Relaxed surfaces of Ta13S27 (R3)

Miller indices refer to the conventional cell with roughly a = 12.0 Å, c = 19.9 Å. A slab's termination, or an adsorbate's site, needn't be the most stable one. Unless it was free, the lattice is the bulk crystal's, which may come from another functional.

A (0001) slab (108 S and 52 Ta atoms), relaxed in r2SCAN+rVV10 with the first 78 atoms held:
160
Lattice="12.0074 0 0 0.0013 20.8257 0 0 0 26.2664" pbc="T T F"
S 8.564 0.683 10.607
S 5.337 1.498 10.644
S 2.063 2.239 10.603
S 10.843 3.036 10.629
S 7.571 3.896 10.649
S 4.382 4.632 10.644
S 6.665 7.104 10.605
S 3.484 7.905 10.63
S 8.955 9.495 10.617
S 2.561 11.096 10.607
S 11.341 11.911 10.644
S 8.068 12.652 10.603
S 4.84 13.448 10.629
S 1.568 14.309 10.649
S 10.387 15.045 10.644
S 0.662 17.517 10.605
S 9.488 18.318 10.63
S 2.952 19.908 10.617
S 1.176 5.451 10.697
S 9.881 6.264 10.696
S 0.226 8.722 10.695
S 7.18 15.864 10.697
S 3.878 16.677 10.696
S 6.231 19.134 10.695
S 5.803 10.289 12.168
S 11.807 20.702 12.168
S 6.66 0.064 14.103
S 3.297 0.875 14.118
S 8.969 2.439 14.116
S 5.681 3.296 14.138
S 2.391 4.073 14.104
S 7.999 5.779 14.098
S 4.773 6.575 14.124
S 0.657 10.477 14.103
S 9.301 11.288 14.118
S 2.966 12.852 14.116
S 11.685 13.709 14.138
S 8.395 14.485 14.104
S 1.996 16.191 14.098
S 10.778 16.988 14.124
S 11.254 4.899 14.158
S 1.518 7.331 14.156
S 10.289 8.085 14.16
S 5.251 15.312 14.158
S 7.522 17.744 14.156
S 4.286 18.498 14.16
S 0.124 1.711 14.298
S 7.09 8.907 14.295
S 3.835 9.686 14.28
S 6.128 12.124 14.298
S 1.087 19.32 14.295
S 9.839 20.099 14.28
Ta 5.178 1.281 15.58
Ta 7.679 3.886 15.565
Ta 4.191 4.734 15.584
Ta 11.182 11.694 15.58
Ta 1.676 14.299 15.565
Ta 10.195 15.147 15.584
Ta 8.446 0.633 15.739
Ta 2.004 2.236 15.746
Ta 1.124 5.477 15.709
Ta 9.846 6.174 15.706
Ta 6.599 7.021 15.747
Ta 0.084 8.669 15.709
Ta 2.443 11.046 15.739
Ta 8.009 12.649 15.746
Ta 7.128 15.889 15.709
Ta 3.843 16.587 15.706
Ta 0.596 17.434 15.747
Ta 6.088 19.082 15.709
Ta 10.726 3.091 15.761
Ta 3.341 7.781 15.762
Ta 8.986 9.446 15.762
Ta 4.722 13.503 15.761
Ta 9.346 18.194 15.762
Ta 2.983 19.859 15.762
Ta 5.677 10.236 15.861
Ta 11.681 20.649 15.861
S 8.472 0.638 7.472
S 5.326 1.467 7.522
S 2.069 2.354 7.463
S 10.86 3.153 7.491
S 7.605 3.9 7.523
S 4.362 4.661 7.525
S 6.745 7.047 7.468
S 3.372 7.859 7.488
S 9.052 9.418 7.483
S 5.759 10.281 7.508
S 2.468 11.05 7.472
S 11.331 11.88 7.522
S 8.073 12.766 7.463
S 4.857 13.566 7.491
S 1.602 14.313 7.523
S 10.366 15.074 7.525
S 0.742 17.46 7.468
S 9.376 18.272 7.488
S 3.049 19.83 7.483
S 11.763 20.694 7.508
S 1.139 5.51 7.599
S 9.954 6.266 7.596
S 0.196 8.659 7.6
S 7.143 15.923 7.599
S 3.951 16.679 7.596
S 6.2 19.072 7.6
Ta 1.758 0.456 8.925
Ta 10.273 1.312 8.943
Ta 5.259 8.263 8.941
Ta 7.763 10.869 8.925
Ta 4.27 11.724 8.943
Ta 11.263 18.676 8.941
Ta 7.193 2.043 9.073
Ta 3.923 2.754 9.069
Ta 0.684 3.613 9.101
Ta 9.424 4.377 9.114
Ta 6.175 5.234 9.072
Ta 3.038 6.004 9.115
Ta 8.536 7.604 9.096
Ta 2.063 9.216 9.102
Ta 10.824 10.061 9.111
Ta 1.19 12.455 9.073
Ta 9.927 13.167 9.069
Ta 6.688 14.026 9.101
Ta 3.421 14.79 9.114
Ta 0.172 15.647 9.072
Ta 9.042 16.417 9.115
Ta 2.533 18.017 9.096
Ta 8.067 19.628 9.102
Ta 4.82 20.474 9.111
Ta 11.763 6.808 9.19
Ta 5.759 17.221 9.19
S 5.778 10.284 10.241
S 11.783 20.697 10.241
S 5.693 3.294 16.987
S 11.697 13.707 16.987
S 6.583 0.12 17.246
S 2.482 4.111 17.25
S 7.987 5.666 17.244
S 0.58 10.533 17.246
S 8.486 14.524 17.25
S 1.984 16.079 17.244
S 3.407 0.919 17.273
S 0.146 1.737 17.339
S 8.874 2.512 17.259
S 11.262 4.926 17.286
S 4.759 6.462 17.271
S 1.486 7.326 17.288
S 10.306 8.059 17.285
S 7.101 8.879 17.341
S 3.796 9.693 17.339
S 9.411 11.332 17.273
S 6.151 12.15 17.339
S 2.871 12.925 17.259
S 5.259 15.339 17.286
S 10.763 16.874 17.271
S 7.491 17.739 17.288
S 4.303 18.472 17.285
S 1.098 19.292 17.341
S 9.801 20.106 17.339
S 5.705 3.29 18.932
S 11.71 13.703 18.932
